Relaxed structures: Fm-3m Ar(100) on P43212 ZnP2(001)

2 cells of Ar(100) on 1 of ZnP2(001), with [010] along [100]; the film is strained by −2.7% and −2.7% in the plane and +4.5% along its normal. The learned potential PET-MAD placed the film on the substrate, for up to three pairs of terminations. DFT then relaxed up to 6 Å on each side of the interface, with the rest of the substrate held and the rest of the film rigid, and the same atoms of each slab alone.

The interface (Ar14P16Zn8), relaxed in r2SCAN+rVV10:
38
Lattice="5.0366 0 0 0 5.0366 0 0 0 50.4" pbc="T T F"
P 3.63 1.012 6.624
Zn 2.032 4.403 7.031
P 0.034 0.035 8.019
P 2.632 2.392 7.974
P 0.971 1.59 9.217
Zn 4.339 3.268 9.364
Zn 1.743 0.681 11.216
P 3.431 4.037 11.37
P 2.56 2.422 12.599
P 4.995 4.94 12.564
P 4.124 1.519 13.793
Zn 0.775 3.2 13.947
Zn 3.2 0.775 15.808
P 1.519 4.124 15.962
P 2.422 2.56 17.156
P 4.94 4.995 17.191
P 4.04 3.428 18.393
Zn 0.685 1.738 18.542
Zn 3.294 4.354 20.409
P 1.601 0.995 20.562
P 0.067 0.043 21.767
P 2.419 2.65 21.806
Zn 4.421 2.033 22.766
P 1.04 3.636 23.164
Ar 3.532 0.992 25.64
Ar 1.001 3.478 26.993
Ar 1.064 0.994 29.665
Ar 3.574 3.513 29.668
Ar 3.694 1.09 32.43
Ar 1.175 3.608 32.43
Ar 1.175 1.09 35.133
Ar 3.694 3.608 35.133
Ar 3.694 1.09 37.837
Ar 1.175 3.608 37.837
Ar 1.166 1.083 40.71
Ar 3.684 3.602 40.71
Ar 3.675 1.066 43.502
Ar 1.156 3.584 43.502

The strained slab of Fm-3m Ar(100) alone (Ar14), relaxed in r2SCAN+rVV10:
14
Lattice="5.0366 0 0 0 5.0366 0 0 0 32" pbc="T T F"
Ar 3.524 0.881 7.115
Ar 1.005 3.395 8.032
Ar 0.979 0.874 10.753
Ar 3.501 3.39 10.774
Ar 3.869 1.233 13.813
Ar 1.351 3.752 13.813
Ar 1.351 1.233 16.517
Ar 3.869 3.752 16.517
Ar 3.869 1.233 19.22
Ar 1.351 3.752 19.22
Ar 1.342 1.226 22.093
Ar 3.86 3.744 22.093
Ar 3.85 1.209 24.885
Ar 1.332 3.727 24.885
